Relaxed structures from a DFT study of rutile TiO2 with 1 Al for Ti and 1 interstitial H in 8 formula units; lowest arrangement found, (101) film clamped to the lattice of RuO2

They can include metastable forms, forms that only their symmetry keeps from distorting, and reference structures, such as a clean host or a free molecule. Many lattices were held, and may come from another functional. Learned potentials proposed many of the starting structures, and made any amorphous part.

A crystal, started in the rutile structure (1 Al, 1 H, 16 O and 7 Ti atoms), relaxed in PBEsol while clamped as a (101) film:
25
Lattice="4.6933 4.4349 -0.1439 4.6279 -4.3792 -0.1575 -4.933 -0.0277 -5.7312" pbc="T T T"
O 2.804 -1.107 -5.893
H 2.218 -0.29 -5.885
O 1.292 1.191 -5.898
O -1.788 -1.262 -5.822
Ti -0.365 0.024 -5.812
Ti -4.727 0.029 -5.71
O -3.37 1.28 -5.703
O 3.658 0.98 -4.503
Ti 2.184 2.185 -4.537
Al 2.104 -2.17 -4.442
O 0.624 -0.938 -4.406
O 0.669 3.453 -4.404
O -1.057 0.974 -4.346
Ti 4.515 0.005 -3.056
O 1.339 -3.132 -2.993
O 3.03 -1.242 -3.039
O 1.362 1.263 -2.965
O 3.046 3.157 -3.006
Ti -0.171 -0.058 -2.936
Ti 2.263 -2.256 -1.637
O 5.422 -0.902 -1.612
Ti 2.198 2.17 -1.611
O 3.761 -3.446 -1.542
O 0.771 -0.953 -1.465
O 3.766 1.003 -1.541

A crystal, started in the rutile structure (1 Al, 1 H, 16 O and 7 Ti atoms), relaxed in r2SCAN+rVV10 while clamped as a (101) film:
25
Lattice="4.6857 4.4367 -0.152 4.6241 -4.3822 -0.1628 -4.9198 -0.0278 -5.7377" pbc="T T T"
O 2.816 -1.124 -5.904
H 2.24 -0.324 -5.896
O 1.284 1.208 -5.917
O -1.775 -1.264 -5.833
Ti -0.354 0.028 -5.821
Ti -4.715 0.037 -5.714
O -3.361 1.285 -5.709
Ti 2.182 2.192 -4.551
Al 2.106 -2.179 -4.45
O 3.653 0.977 -4.522
O 0.636 -0.938 -4.418
O -1.056 0.973 -4.357
O 0.675 3.46 -4.417
O 3.027 -1.248 -3.057
Ti 4.508 0.002 -3.068
O 1.34 -3.129 -3.006
O 1.362 1.266 -2.973
O 3.047 3.158 -3.018
Ti -0.162 -0.059 -2.943
O 3.755 -3.451 -1.552
Ti 2.26 -2.255 -1.642
O 5.421 -0.9 -1.624
O 3.759 1.001 -1.553
Ti 2.199 2.172 -1.616
O 0.775 -0.947 -1.467

A crystal, started in the rutile structure (1 Al, 1 H, 16 O and 7 Ti atoms), relaxed in LDA while clamped as a (101) film:
25
Lattice="4.6611 4.3811 -0.1535 4.608 -4.3329 -0.1637 -4.8953 -0.0271 -5.6773" pbc="T T T"
O 2.787 -1.085 -5.857
H 2.2 -0.255 -5.852
O 1.308 1.146 -5.858
O -1.78 -1.242 -5.778
Ti -0.341 0.02 -5.766
Ti -4.702 0.015 -5.656
O -3.335 1.249 -5.652
O 3.652 0.971 -4.481
Ti 2.176 2.158 -4.493
Al 2.104 -2.148 -4.412
O 0.62 -0.946 -4.374
O 0.656 3.39 -4.372
O -1.039 0.971 -4.312
O 1.347 -3.112 -2.973
O 3.012 -1.221 -3.024
Ti 4.512 0.018 -3.04
O 3.019 3.124 -2.989
Ti -0.165 -0.052 -2.913
O 1.365 1.229 -2.948
Ti 2.272 -2.21 -1.622
O 5.385 -0.913 -1.607
Ti 2.188 2.138 -1.588
O 3.756 -3.403 -1.538
O 0.759 -0.963 -1.455
O 3.755 0.999 -1.539
